Relaxed structures: amorphous Si68P21Ba6Na5 oxide

A learned potential made each cell by melting and quenching, and DFT then relaxed it at 0 K.

A cell of the glass, with its volume free (Ba2NaO66P7Si23), relaxed in r2SCAN+rVV10:
99
Lattice="11.4927 0 0 0 11.4927 0 0 0 11.4927" pbc="T T T"
O 2.156 11.441 0.108
O 1.171 4.3 0.315
P 2.666 9.982 0.487
O 5.176 6.127 0.648
O 4.229 10.162 0.601
O 6.154 0.497 0.818
Si 9.599 10.649 0.912
Si 10.929 8.201 0.956
O 9.726 0.729 1.217
O 10.952 9.809 1.314
O 0.724 7.416 1.484
O 9.643 7.588 1.749
O 3.945 1.5 1.83
O 7.214 4.913 1.777
O 7.005 7.599 1.779
O 8.397 9.908 1.757
O 11.229 2.809 1.938
Si 0.896 3.931 1.857
Si 6.167 6.184 1.957
O 2.186 9.811 1.97
Si 5.506 1.141 2.151
Si 9.955 1.911 2.283
Si 8.313 8.356 2.259
O 8.723 2.89 2.439
O 2.819 6.368 2.379
O 6.195 2.521 2.58
O 2.179 3.291 2.576
Si 7.333 3.642 2.74
O 0.522 5.277 2.694
P 1.403 6.642 2.68
Si 2.844 1.895 2.94
O 1.72 0.72 3.019
O 5.524 0.038 3.31
Si 1.959 10.645 3.343
O 5.532 6.075 3.383
O 10.187 1.121 3.721
O 8.414 8.332 3.935
O 1.177 7.301 4.018
O 0.66 10.153 4.195
O 3.275 10.401 4.23
O 7.349 4.08 4.308
O 3.548 1.984 4.382
Si 4.888 10.672 4.524
Ba 4.002 7.311 4.797
O 5.584 9.316 4.84
O 8.147 11.44 4.815
O 9.963 6.503 4.868
P 9.374 0.721 4.982
P 8.788 7.357 5.061
O 7.522 6.56 5.437
Si 7.122 4.984 5.59
O 9.125 2.093 5.681
O 3.251 4.541 5.683
Si 0.205 10.386 5.713
O 4.87 0.224 5.83
O 10.439 11.429 5.831
Si 4.042 1.597 5.854
Ba 0.764 5.69 6.092
O 5.617 5.173 6.182
O 8.937 8.36 6.323
O 5.006 2.821 6.387
O 11.285 8.972 6.42
Na 7.054 10.011 6.365
P 4.41 4.258 6.562
O 1.399 10.958 6.603
O 8.02 4.26 6.747
O 2.795 1.626 6.882
Si 9.123 3.132 6.935
O 10.669 3.725 7.16
P 10.2 8.293 7.312
Si 1.712 0.682 7.607
O 2.691 6.596 7.588
O 10.566 6.936 7.708
O 0.35 1.496 7.881
O 6.464 8.862 8.046
O 4.155 4.438 8.06
O 9.248 2.248 8.322
Si 10.855 2.628 8.432
O 9.892 9.261 8.473
Si 3.11 5.604 8.727
O 2.258 0.133 8.999
O 1.846 4.67 9.228
Si 6.553 8.795 9.586
O 11.345 3.169 9.846
O 6.318 5.46 9.941
O 3.84 6.048 10.106
O 8.046 8.306 10.139
Si 9.478 8.985 10.084
O 4.392 0.643 10.383
Si 2.794 0.817 10.361
Si 1.339 3.645 10.354
O 5.488 7.832 10.399
O 6.296 10.241 10.356
O 2.302 2.343 10.458
P 5.32 6.299 10.596
O 10.615 8.101 10.844
O 9.43 10.454 10.795
O 2.195 8.939 11.088
Si 5.316 11.101 11.242

A cell of the glass, with its volume free (Ba2Na3O67P7Si23), relaxed in r2SCAN+rVV10:
102
Lattice="11.452 0 0 0 11.452 0 0 0 11.452" pbc="T T T"
O 10.582 6.015 0.171
Na 6.688 8.279 0.313
Si 10.608 4.458 0.518
Si 3.758 7.476 0.569
O 4.881 0.278 0.654
Si 10.028 7.485 0.715
Si 4.406 4.63 1.139
O 7.492 0.505 1.157
O 0.474 3.971 1.33
O 4.604 6.215 1.289
O 8.568 7.534 1.284
O 2.343 7.969 1.257
O 4.695 8.64 1.395
O 9.354 4.141 1.528
O 5.711 3.784 1.558
Si 5.946 0.294 1.783
O 10.928 0.483 1.752
O 11.183 7.939 1.797
O 3.08 4.12 1.94
Si 1.2 7.538 2.281
Si 1.568 4.439 2.43
O 1.316 5.996 2.729
O 6.006 10.404 2.768
O 5.763 1.507 2.901
Si 6.23 3.024 2.889
Si 4.939 9.198 2.85
P 11.441 0.063 3.034
O 7.859 2.958 2.975
P 8.993 4.008 3.017
O 1.338 10.7 2.959
Na 7.966 7.381 3.443
O 3.535 9.77 3.533
O 10.132 3.2 3.7
O 8.68 5.269 3.691
O 1.438 8.369 3.701
O 1.261 3.634 3.833
O 5.493 7.967 3.765
O 10.463 10.552 3.84
P 2.079 9.737 4.01
O 0.337 1.168 4.059
O 5.783 3.978 4.102
Si 0.055 2.731 4.401
O 8.682 9.058 4.726
O 8.488 0.144 4.996
O 3.36 6.671 5.019
P 9.406 10.294 4.972
Si 4.799 7.268 5.098
O 1.887 10.152 5.402
Si 6.123 4.572 5.552
O 5.915 6.151 5.597
O 6.32 1.694 5.696
O 11.304 2.683 5.983
Si 7.318 0.451 6.1
O 7.596 4.224 6.138
O 4.881 8.531 6.139
O 3.858 1.451 6.291
O 10.178 10.438 6.307
O 6.376 10.64 6.325
O 5.069 3.7 6.51
P 5.093 2.152 6.621
Ba 1.757 6.523 6.966
Si 5.998 9.249 7.028
O 7.309 8.317 7.221
O 11.175 8.259 7.187
O 9.948 4.348 7.387
O 7.986 0.901 7.504
Si 10.969 3.086 7.51
Si 8.342 4.462 7.56
P 10.797 9.631 7.601
Ba 2.806 10.915 7.804
O 5.632 1.854 8.076
O 8.014 5.905 8.14
O 0.946 3.412 8.179
O 0.342 10.571 8.162
O 3.042 8.172 8.325
Si 7.194 7.237 8.436
O 10.239 2.021 8.499
O 5.283 9.493 8.49
O 9.523 9.629 8.536
Si 7.216 1.833 8.592
O 7.771 3.34 8.6
O 5.618 6.948 8.666
O 3.328 5.248 8.777
Si 4.454 8.089 9.015
O 2.982 1.797 9.082
Si 1.724 2.641 9.445
O 7.863 7.933 9.743
Si 9.003 9.085 9.977
O 7.11 1.191 10.056
Si 10.525 2.032 10.126
P 3.077 5.01 10.21
O 0.642 1.721 10.266
O 1.945 3.961 10.436
Na 4.639 1.745 10.552
O 4.41 8.047 10.622
O 10.308 3.56 10.665
O 8.156 10.261 10.711
O 9.538 1.023 10.869
O 10.2 8.488 10.855
O 4.297 4.291 10.964
Si 8.082 0.376 11.125
O 2.73 6.212 11.084

A cell of the glass, with its volume free (Ba2NaO66P7Si23), relaxed in r2SCAN+rVV10:
99
Lattice="11.5261 0 0 0 11.5261 0 0 0 11.5261" pbc="T T T"
O 9.081 3.027 0.005
Si 10.556 8.09 0.096
O 10.923 9.665 0.188
O 2.592 1.914 0.658
P 8.509 4.251 0.828
O 3.693 4.399 0.853
O 6.904 8.602 0.896
Si 3.954 6.024 1.053
Ba 2.545 9.353 1.125
O 2.719 6.912 1.433
Si 3.397 2.992 1.547
O 9.813 4.888 1.472
O 10.814 7.538 1.571
O 4.438 11.192 1.848
O 4.814 2.172 1.911
O 7.708 3.666 1.973
O 5.162 6.1 2.166
Si 7.254 8.959 2.457
P 4.963 0.806 2.607
O 7.509 10.526 2.621
O 10.102 10.984 2.617
O 1.015 10.424 2.733
O 8.299 1.468 2.822
O 8.542 8.086 2.871
O 2.674 3.094 2.98
O 0.338 4.264 3.003
Si 10.35 4.801 3.028
Si 10.101 7.694 3.013
O 5.925 8.474 3.234
Si 8.65 11.494 3.271
Si 5.379 6.977 3.483
P 11.272 10.376 3.494
Si 8.049 2.923 3.611
O 10.276 6.269 3.728
O 9.422 3.802 3.842
O 10.861 8.879 3.811
O 5.567 0.817 3.923
Si 1.553 3.765 3.929
O 6.61 3.745 4.05
O 6.509 6.213 4.387
O 4.013 7.036 4.359
O 2.207 5.053 4.646
O 11.309 11.074 4.821
O 8.826 11.186 4.823
O 1.065 2.702 5.03
O 8.113 2.223 5.133
P 6.309 4.817 5.093
Si 3.507 5.762 5.225
O 4.747 4.689 5.279
Si 9.951 11.385 6.041
O 7.066 4.825 6.347
O 10.963 1.114 6.483
Si 0.689 2.073 6.465
Si 8.125 2.014 6.686
O 3.178 6.256 6.702
O 10.157 9.957 6.76
O 8.73 0.569 7.089
O 2.026 1.428 7.109
O 6.649 2.128 7.332
O 9.112 3.226 7.329
O 0.145 3.331 7.423
O 3.266 8.768 7.735
Si 3.354 7.143 7.989
O 4.348 2.103 8.134
O 0.106 8.248 8.086
P 10.347 3.481 8.225
Si 10.24 9.164 8.152
Si 2.984 1.304 8.406
O 9.007 8.292 8.563
P 5.839 2.403 8.681
Ba 7.836 5.784 8.702
O 4.826 6.941 8.675
O 3.257 11.254 8.782
O 10.263 4.793 8.89
O 5.965 3.841 9.029
O 2.148 6.783 9.028
Na 7.886 0.002 9.125
Si 3.182 9.69 9.075
O 10.288 2.285 9.24
O 10.676 10.396 9.234
Si 0.974 7.857 9.363
O 2.163 1.978 9.63
O 6.203 1.35 9.669
O 1.814 9.217 9.867
Si 5.11 7.659 10.109
O 6.736 7.91 10.14
O 4.36 9.128 10.113
O 0.049 7.378 10.603
O 7.96 10.105 10.722
Si 10.998 10.929 10.707
Si 10.24 2.165 10.874
O 0.963 0.084 10.992
Si 1.493 1.639 11.046
O 9.957 0.593 11.105
P 7.7 8.72 11.08
O 4.667 6.655 11.241
O 8.97 7.839 11.281
O 0.198 2.565 11.384
O 7.841 5.182 11.435

A cell of the glass, with its volume free (Ba2NaO66P7Si23), relaxed in r2SCAN+rVV10:
99
Lattice="11.2875 0 0 0 11.2875 0 0 0 11.2875" pbc="T T T"
O 6.906 6.413 0.089
O 5.006 8.157 0.447
O 10.517 10.254 0.352
O 5.837 1.997 0.503
O 2.251 3.785 0.536
O 3.385 6.2 0.712
Si 2.002 5.299 0.763
O 0.77 8.094 1.016
Ba 2.349 1.43 1.084
O 10.344 3.648 1.124
Si 6.316 7.493 1.122
O 7.039 4.147 1.334
O 7.408 8.661 1.489
O 10.602 1.175 1.727
Si 10.062 10.925 1.704
Si 6.767 2.6 1.79
O 8.386 2.127 1.863
O 8.448 10.797 1.943
P 9.864 2.572 1.969
O 1.202 5.772 2.136
Si 0.707 7.282 2.409
O 6.085 6.673 2.488
P 7.592 9.689 2.644
O 10.752 10.145 2.925
O 10.482 7.437 3.028
O 6.093 2.266 3.142
O 4.09 5 3.068
O 6.363 10.2 3.251
O 3.038 2.457 3.397
O 1.543 8.154 3.446
O 3.173 10.335 3.354
O 10.206 2.796 3.497
Si 4.849 6.384 3.478
O 4.025 7.744 3.454
Si 10.182 8.857 3.742
O 8.535 9.03 3.71
Si 2.933 8.871 3.87
Si 3.483 3.824 4.026
Ba 4.757 0.673 4.477
O 2.29 4.656 4.822
Si 10.654 3.135 5.012
O 5.374 6.114 4.998
O 11.166 4.68 5.206
O 10.779 9.008 5.205
O 4.583 3.571 5.25
O 0.609 2.217 5.525
O 2.838 8.789 5.525
O 9.314 2.938 5.873
Si 5.458 4.775 5.896
P 1.259 5.049 5.888
O 1.249 6.601 5.862
O 7.022 4.358 5.962
O 0.934 11.111 6.324
Si 11.279 9.804 6.515
Si 7.955 3.252 6.645
Si 2.06 7.851 6.57
Si 1.068 1.352 6.824
O 7.099 1.884 6.774
O 9.873 10.31 7.143
O 1.458 4.455 7.219
O 0.91 8.726 7.31
O 2.628 1.594 7.433
O 4.832 5.102 7.37
O 8.135 8.357 7.462
O 4.92 0.731 7.615
O 3.139 7.199 7.565
O 5.818 7.455 7.552
O 7.311 10.803 7.792
Si 6.551 0.91 7.935
O 11.285 1.737 7.967
Si 4.516 6.541 8.042
Si 8.597 9.856 8.008
O 8.303 3.795 8.144
P 7.113 7.626 8.398
P 3.652 1.072 8.534
O 7.667 6.133 8.48
O 10.164 5.464 8.605
P 8.792 5.066 8.893
O 6.658 1.584 9.376
Na 0.738 4.183 9.441
O 0.198 10.983 9.353
O 3.175 11.262 9.367
P 11.066 1.249 9.481
O 4.178 2.278 9.453
O 9.098 9.77 9.523
O 4.509 6.511 9.642
O 6.9 8.339 9.647
O 9.641 1.375 9.828
O 0.011 8.404 9.891
Si 10.592 9.839 10.097
O 6.001 4.077 10.218
O 0.84 1.939 10.274
Si 5.651 2.497 10.252
O 8.51 4.738 10.377
O 2.623 8.183 10.433
O 1.131 6.025 10.778
Si 1.118 7.66 10.791
Si 3.892 7.295 10.931
Si 7.078 4.846 11.191

A cell of the glass, with its volume free (Ba2Na3O65P7Si22), relaxed in r2SCAN+rVV10:
99
Lattice="11.4867 0 0 0 11.4867 0 0 0 11.4867" pbc="T T T"
O 1.196 9.878 0.123
O 6.482 1.639 0.194
Si 5.165 2.525 0.215
O 5.571 4.093 0.209
Si 7.795 0.769 0.404
O 1.687 3.906 0.42
Si 10.662 1.695 0.637
O 9.052 1.78 0.632
O 10.589 6.844 0.586
Si 11.184 10.198 0.638
O 4.749 6.545 0.673
O 11.143 0.236 1.13
Si 5.399 5.229 1.353
O 4.297 2.2 1.536
O 7.728 11.258 1.662
O 11.332 2.656 1.775
O 10.672 9.173 1.78
Si 1.12 3.643 1.888
Si 10.093 7.674 1.875
O 6.833 5.572 1.974
O 8.513 7.581 2.052
Na 4.475 8.851 2.308
O 4.308 4.679 2.419
O 0.556 4.995 2.6
O 2.351 9.516 2.682
Si 3.904 3.153 2.777
O 5.546 10.76 2.787
O 2.263 3.057 2.91
Si 7.3 6.852 2.883
P 6.928 11.22 3.04
O 10.743 6.957 3.211
O 6.164 7.826 3.306
O 6.907 1.314 3.382
O 9.861 4.596 3.699
P 11.127 5.546 3.733
P 1.788 10 3.948
O 7.831 10.553 4.014
O 4.771 2.756 4.081
O 0.603 10.877 4.054
O 7.339 3.696 4.281
O 7.983 6.234 4.278
Si 6.345 2.415 4.398
O 3.037 6.642 4.457
Si 8.497 4.756 4.686
O 2.986 10.87 4.736
Ba 0.215 1.779 5.011
O 1.581 8.762 4.97
O 0.235 5.597 5.068
P 2.706 7.682 5.441
O 4.007 8.712 5.448
Ba 7.13 8.692 5.547
P 4.016 10.262 5.733
O 5.38 10.779 5.737
O 6.347 1.913 5.945
O 9.502 2.063 6.061
O 8.966 4.616 6.229
Na 3.373 4.945 6.192
O 1.789 3.252 6.48
Na 11.333 7.089 6.704
O 2.315 7.303 6.826
Si 9.048 3.178 7.067
O 5.571 6.964 7.127
O 9.064 7.603 7.065
O 3.314 10.432 7.108
O 5.134 3.787 7.168
P 6.121 2.705 7.272
O 7.529 3.118 7.739
Si 1.839 2.623 7.916
O 0.562 1.604 8.147
O 3.128 1.655 8.117
O 5.753 1.589 8.3
O 9.941 3.142 8.457
P 5.646 7.505 8.486
Si 8.703 7.92 8.553
O 4.981 8.935 8.588
Si 3.747 10.007 8.62
O 8.76 9.54 8.789
O 9.887 0.456 8.965
Si 10.725 1.839 9.047
O 7.096 7.638 9.018
Si 4.343 1.33 9.08
O 1.815 3.636 9.199
O 2.326 9.565 9.203
O 4.341 11.244 9.45
O 4.889 6.709 9.571
O 9.623 7.092 9.632
Si 9.205 10.718 9.768
O 0.63 7.813 10.1
O 0.105 5.305 10.255
O 4.264 2.217 10.411
Si 1.559 4.6 10.433
O 2.754 5.676 10.481
Si 10.938 6.77 10.5
Si 1.783 8.849 10.536
O 11.151 2.084 10.621
O 7.953 11.341 10.573
Si 3.863 6.752 10.839
O 10.221 10.044 10.834
O 3.13 8.157 11.13

A cell of the glass, with its volume free (Ba2NaO66P7Si23), relaxed in r2SCAN+rVV10:
99
Lattice="11.4533 0 0 0 11.4533 0 0 0 11.4533" pbc="T T T"
P 9.898 2.944 0.047
O 9.271 8.137 0.375
Si 3.348 1.218 0.73
O 0.359 7.891 0.689
O 10.698 4.103 0.769
O 2.728 6.863 0.982
Si 1.893 8.249 0.982
O 11.353 0.211 1.068
O 9.394 1.925 1.142
Si 4.099 6.055 1.226
O 8.873 10.744 1.172
Si 5.592 8.591 1.488
Si 8.717 9.151 1.509
O 3.119 11.345 1.598
Si 9.865 0.451 1.676
O 7.165 8.791 1.744
O 3.535 2.416 1.797
O 5.244 7.035 1.874
O 1.374 3.796 2.284
Si 11.334 4.337 2.256
O 3.823 4.909 2.327
O 2.134 9.031 2.389
O 4.776 9.578 2.455
Si 2.94 3.596 2.726
Si 3.282 10.161 2.661
O 9.578 8.986 2.862
O 11.275 5.796 2.97
O 10.162 3.518 3.081
O 9.831 0.532 3.316
O 3.128 10.761 4.135
O 0.495 1.626 4.195
O 3.03 3.368 4.321
P 9.452 3.723 4.441
O 8.046 4.121 4.394
P 10.603 1.182 4.528
Ba 6.321 6.121 4.481
Si 10.934 6.135 4.541
Si 9.641 8.774 4.459
O 9.699 7.15 4.612
O 4.538 7.979 4.75
O 9.616 2.321 5.094
O 11.056 9.282 5.086
O 10.373 4.711 5.214
O 8.451 9.565 5.185
O 0.77 6.55 5.389
O 10.401 0.234 5.709
O 4.404 5.21 5.694
Si 2.9 10.824 5.706
Si 3.344 4.073 5.787
P 4.73 8.668 6.035
O 5.902 9.678 6.043
O 1.38 10.905 6.133
Si 11.324 10.427 6.191
O 3.744 0.613 6.294
O 7.377 7.515 6.311
Si 7.448 9.076 6.417
O 3.471 9.492 6.44
O 1.897 4.483 6.514
O 3.964 2.939 6.838
Si 1.328 5.976 6.819
O 4.94 7.747 7.27
O 2.527 6.866 7.388
P 3.557 1.603 7.491
O 10.888 10.088 7.672
O 7.993 1.222 7.838
O 7.78 9.924 7.754
O 0.138 6.194 7.897
O 2.224 1.546 8.097
Si 3.891 6.954 8.219
Ba 7.677 3.635 8.363
O 9.121 5.898 8.366
O 4.727 1.292 8.466
Si 7.879 11.324 8.623
O 4.541 5.581 8.763
P 10.479 5.591 8.874
O 10.834 4.16 9.059
Na 1.319 3.198 9.221
Si 10.645 10.351 9.245
O 3.63 7.871 9.499
O 4.115 10.48 9.602
O 9.22 11.014 9.563
O 6.605 11.389 9.706
Si 5.057 0.348 9.774
O 5.615 3.685 9.894
O 10.848 8.907 9.899
O 0.366 11.287 9.884
P 4.454 4.596 10.031
O 3.073 4.071 10.158
O 10.721 6.362 10.269
Si 3.861 9.134 10.438
O 8.763 3.435 10.737
O 11.016 2.138 10.768
Si 10.644 7.798 11.017
Si 0.504 0.821 11.129
O 4.606 1.057 11.172
O 1.983 1.399 11.307
O 4.736 5.56 11.279
O 2.489 9.243 11.297
O 5.141 8.862 11.413
